Relaxed surfaces of TiZr3N5 (Cm)

Miller indices refer to the conventional cell with roughly a = 10.5 Å, b = 3.2 Å, c = 7.7 Å, beta = 119.5°. A slab's termination, or an adsorbate's site, needn't be the most stable one. Unless it was free, the lattice is the bulk crystal's, which may come from another functional.

A (31-2) slab (25 N, 5 Ti and 15 Zr atoms), relaxed in r2SCAN with the first 9 atoms held:
45
Lattice="6.9602 0 0 -0.1542 7.1471 0 0 0 24.5827" pbc="T T F"
N 4.238 1.436 12.036
Zr 3.643 3.553 12.107
Zr 2.271 0.592 12.186
N 1.432 2.679 12.208
Zr 0.489 4.767 12.197
N 2.679 5.56 12.162
N -0.06 6.941 12.231
Ti 6.121 1.765 12.329
N 5.654 3.766 12.547
N 5.546 4.47 7.411
Zr 4.882 6.504 7.619
N 4.036 1.376 7.682
Zr 3.565 3.571 7.74
N 2.748 5.665 7.719
Zr 1.985 0.658 7.795
N 1.461 2.879 7.801
N -0.011 6.771 7.931
Ti 0.391 4.754 7.955
N 4.82 6.495 9.702
N 2.113 0.597 9.92
Zr 4.385 1.471 9.851
Zr 1.204 2.697 9.946
N 3.466 3.506 9.86
N 0.608 4.86 9.941
Zr 2.856 5.667 9.941
Ti 6.727 6.868 10.07
N 6.374 1.705 10.276
N 3.509 3.509 14.288
Zr 2.891 5.613 14.383
N 2.14 0.508 14.501
N 6.276 1.854 14.523
Zr 1.58 2.651 14.472
N 0.716 4.745 14.524
Zr 6.736 6.859 14.453
Ti 5.409 3.835 14.589
N 4.904 5.881 14.784
Zr 2.32 0.576 16.646
Zr 6.121 1.791 16.638
N 1.293 2.511 16.638
N 5.69 3.961 16.648
Zr 0.772 4.704 16.641
N 2.78 5.573 16.581
Ti 4.713 5.942 16.695
N 0.05 6.823 16.686
N 4.402 0.643 17.134

A (201) slab (20 N, 4 Ti and 12 Zr atoms), relaxed in r2SCAN with the first 16 atoms held:
36
Lattice="3.1575 0 0 1.5788 11.6202 0 0 0 26.4541" pbc="T T F"
Ti 1.579 6.779 11.032
N 3.158 5.271 11.08
Zr 1.579 3.755 11.567
N 3.158 2.099 11.674
Zr 1.579 0.509 11.867
N 1.579 10.598 12.346
Zr 3.158 9.026 12.388
N 1.579 7.551 12.805
N 1.579 3.646 13.65
Ti 3.158 2.395 14.106
N 1.579 0.887 14.155
Zr 1.579 10.992 14.642
N 3.158 9.336 14.749
Zr 1.579 7.745 14.942
N 3.158 6.214 15.421
Zr 1.579 4.642 15.463
N 3.158 0.566 7.548
Ti 3.158 11.129 8.016
N 1.579 9.504 8.115
Zr 3.158 8.149 8.543
N 1.579 6.45 8.653
Zr 3.158 4.96 8.984
Zr 3.158 1.745 9.229
N 1.579 3.404 9.18
N 1.579 0.351 9.739
N 3.158 8.055 10.56
N 3.158 3.129 15.92
N 1.579 10.895 16.743
N 1.579 8.071 17.281
Ti 3.158 9.644 17.265
Zr 3.158 6.531 17.535
N 1.579 4.961 17.821
Zr 3.158 3.306 17.944
Zr 3.158 0.225 18.549
N 1.579 1.878 18.501
N 3.158 10.487 18.899

A (001) slab (10 N, 2 Ti and 6 Zr atoms), relaxed in r2SCAN with the first 8 atoms held:
18
Lattice="3.1575 0 0 -1.5788 5.3547 0 0 0 26.7946" pbc="T T F"
Zr 0 4.66 10.761
N 0 0.834 11.248
Zr 1.579 2.145 12.116
N 0 3.591 12.622
N 1.579 1.918 14.172
Ti 0 3.205 14.517
N 1.579 4.467 15.343
Zr 1.579 0.633 15.815
N 0 3.144 7.549
Ti 1.579 4.091 8.095
N 1.579 0.252 8.691
Zr 0 1.706 9.083
N 1.579 3.192 9.945
N 0 2.06 16.728
Zr 1.579 3.534 17.478
N 0 5.02 17.938
Zr 0 1.134 18.694
N 1.579 2.34 19.179

A (51-3) slab (30 N, 6 Ti and 18 Zr atoms), relaxed in r2SCAN with the first 20 atoms held:
54
Lattice="6.9602 0 0 -0.8704 9.4988 0 0 0 24.9757" pbc="T T F"
N 0.657 5.808 10.65
N 3.395 4.451 10.913
Zr 1.205 3.689 11.136
Zr 4.36 2.489 11.339
N 2.148 1.665 11.646
N 6.37 2.8 11.715
N 4.955 0.416 11.775
Ti 6.838 0.806 11.981
Zr 2.117 9.132 12.123
N -0.06 8.367 12.357
N 2.679 7.01 12.619
Zr 0.489 6.248 12.843
Zr 3.643 5.047 13.045
N 1.432 4.223 13.352
N 5.654 5.359 13.422
N 4.238 2.974 13.482
Ti 6.121 3.364 13.687
Zr 2.271 2.191 13.829
N 0.095 1.426 14.063
N 2.833 0.069 14.326
N 3.86 8.601 7.555
Zr 1.958 7.841 7.895
Zr 4.948 6.825 7.998
N -0.007 7.168 8.194
N 5.538 4.789 8.334
N 2.696 5.988 8.316
Zr 3.586 4.037 8.823
Ti 0.409 5.207 8.778
N 1.433 3.361 9.02
N 3.998 1.923 9.275
Zr 5.042 0.038 9.431
Zr 1.927 1.304 9.521
N 0.128 0.28 9.904
N 1.984 8.606 9.901
N 4.837 7.377 10.012
Ti -0.271 7.839 10.305
Zr 2.907 6.593 10.495
Zr -0.279 8.808 14.464
Zr 2.869 7.537 14.746
N 0.699 6.788 15.113
N 4.863 7.961 15.059
N 3.496 5.488 15.244
Zr 1.558 4.575 15.478
Ti 5.438 5.787 15.562
N 6.42 3.964 15.68
N 2.017 2.564 15.982
Zr -0.127 1.843 16.14
Zr 3.1 0.707 16.371
N 0.045 9.371 16.665
N 5.116 0.89 16.858
N 2.742 8.089 16.924
Ti 4.679 8.431 16.893
Zr 0.655 7.505 17.103
N 5.69 6.738 17.308

A (101) slab (25 N, 5 Ti and 15 Zr atoms), relaxed in r2SCAN with the first 9 atoms held:
45
Lattice="3.1575 0 0 0 16.2968 0 0 0 24.2055" pbc="T T F"
Zr 0 0.179 11.885
Zr 0 3.324 11.958
N 1.579 14.948 12.015
N 1.579 1.73 12.14
N 1.579 4.923 12.068
N 1.579 8.15 12.084
N 1.579 10.954 12.108
Zr 0 6.569 12.276
Ti 0 9.639 12.321
Zr 0 9.877 7.648
N 1.579 11.585 7.643
N 1.579 4.147 7.733
N 1.579 8.602 7.689
N 1.579 14.638 7.702
N 1.579 1.426 7.766
Zr 0 13.116 7.763
Zr 0 0.036 7.93
Ti 0 3.043 7.992
Zr 1.579 5.015 9.6
Zr 1.579 8.156 9.734
N 0 9.809 9.827
N 0 3.538 9.851
N 0 6.59 9.915
N 0 13.039 9.85
N 0 15.876 9.901
Zr 1.579 11.426 10.113
Ti 1.579 14.529 10.149
Zr 1.579 11.566 14.071
Zr 1.579 14.726 14.145
N 0 9.997 14.234
N 0 0.071 14.289
N 0 3.295 14.287
N 0 6.133 14.31
N 0 13.126 14.341
Zr 1.579 1.735 14.516
Ti 1.579 4.797 14.56
N 1.579 5.308 16.341
Zr 0 6.669 16.279
Zr 0 9.796 16.264
N 1.579 11.452 16.438
Ti 0 16.229 16.372
N 1.579 1.013 16.493
Zr 0 13.083 16.459
N 1.579 14.561 16.485
N 1.579 8.329 16.554

A (11-1) slab (20 N, 4 Ti and 12 Zr atoms), relaxed in r2SCAN with the first 14 atoms held:
36
Lattice="5.5826 0 0 -0.7006 6.9249 0 0 0 26.0463" pbc="T T F"
N 1.851 5.167 10.911
Ti 2.182 0.098 11.312
N 1.074 2.267 11.576
Zr 0.017 4.384 11.84
N -0.2 6.383 12.329
Zr 4.851 1.138 12.418
N 3.896 3.242 12.71
N 2.946 0.393 13.336
Zr 1.983 2.483 13.622
N 0.958 4.357 13.829
Ti 0.588 6.212 14.231
N 0.181 1.457 14.494
Zr 4.707 3.573 14.758
N 4.49 5.572 15.247
N 4.499 2.019 7.732
Zr 3.685 3.955 7.913
N 2.713 5.913 7.918
Ti 3.233 0.831 8.57
N 2.021 3.123 8.732
Zr 1.013 5.22 8.954
N 1.417 0.278 9.399
Zr 0.244 2.017 9.378
N 4.781 4.077 9.761
N 3.887 1.148 10.41
Zr 2.903 3.321 10.769
Zr 3.942 0.341 15.277
N 2.988 2.481 15.686
N 1.368 6.493 16.283
Zr 1.057 1.635 16.713
N 0.05 3.534 16.769
Ti -0.38 5.405 17.038
N 4.8 0.686 17.335
Zr 3.748 2.812 17.672
Zr 2.5 6.592 18.115
N 3.739 4.856 18.207
N 2.293 1.527 18.431

A (203) slab (35 N, 7 Ti and 21 Zr atoms), relaxed in r2SCAN with the first 23 atoms held:
63
Lattice="3.1575 0 0 1.5788 21.2952 0 0 0 26.5019" pbc="T T F"
N 1.579 10.984 11.296
Zr 3.158 12.588 11.28
N 1.579 14.167 11.554
Zr 3.158 15.783 11.93
N 1.579 17.375 11.902
N 1.579 20.162 12.215
Ti 3.158 18.832 12.291
N 3.158 2.849 12.533
Zr 1.579 4.382 12.561
N 3.158 5.899 12.974
Zr 1.579 7.503 12.958
N 3.158 9.082 13.232
Zr 1.579 10.698 13.608
N 3.158 12.29 13.579
N 3.158 15.077 13.893
Ti 1.579 13.747 13.969
N 3.158 19.06 14.211
Zr 1.579 20.592 14.239
Zr 3.158 2.418 14.636
N 1.579 0.814 14.652
N 1.579 3.996 14.91
Zr 3.158 5.613 15.286
N 1.579 7.205 15.257
N 1.579 18.281 7.568
Zr 3.158 19.56 7.677
N 1.579 21.259 7.832
Zr 1.579 1.472 8.112
N 3.158 2.989 8.214
Zr 1.579 4.659 8.623
N 3.158 6.055 8.606
N 3.158 8.773 8.848
Ti 1.579 7.651 8.993
N 3.158 13.162 9.28
Zr 1.579 14.436 9.349
N 3.158 16.081 9.595
Zr 1.579 17.622 9.563
N 3.158 19.253 9.834
N 1.579 1.178 10.185
Zr 1.579 20.85 10.288
N 1.579 3.987 10.529
Ti 3.158 2.613 10.643
Zr 3.158 9.455 10.797
N 1.579 7.959 10.888
N 1.579 10.023 15.586
Ti 3.158 8.672 15.701
N 1.579 13.909 15.911
Zr 3.158 15.489 15.897
N 1.579 17.01 16.338
Zr 3.158 18.611 16.279
N 1.579 20.233 16.614
N 3.158 2.098 16.919
Zr 1.579 0.606 16.998
Ti 1.579 3.715 17.006
N 3.158 4.777 17.209
N 3.158 9.015 17.525
Zr 1.579 10.37 17.595
Zr 1.579 13.491 17.904
N 3.158 12.01 18.033
N 3.158 15.13 18.251
Zr 1.579 16.753 18.439
N 3.158 18.217 18.607
Ti 1.579 19.9 18.66
N 3.158 20.961 18.901
